Relaxed crystal structures

TiSiO4 (Cmmm), relaxed in r2SCAN:
{"group": "Cmmm", "cell": {"a": 6.22, "b": 6.29, "c": 2.788}, "sites": [["Ti", "2a", 0, 0, 0], ["Si", "2c", 0.5, 0, 0.5], ["O", "4h", 0.2107, 0, 0.5], ["O", "4i", 0, 0.3172, 0]]}

ZrGeO4 (Cmmm), relaxed in r2SCAN:
{"group": "Cmmm", "cell": {"a": 6.523, "b": 6.678, "c": 3.062}, "sites": [["Zr", "2a", 0, 0, 0], ["Ge", "2c", 0.5, 0, 0.5], ["O", "4h", 0.212, 0, 0.5], ["O", "4i", 0, 0.3173, 0]]}

TiSnO4 (Cmm2), relaxed in PBEsol:
{"group": "Cmm2", "cell": {"a": 6.669, "b": 6.612, "c": 3.078}, "sites": [["Ti", "2a", 0, 0, 0.033], ["Sn", "2b", 0.5, 0, 0.4892], ["O", "4d", 0.1872, 0, 0.488], ["O", "4e", 0, 0.296, -0.0115]]}
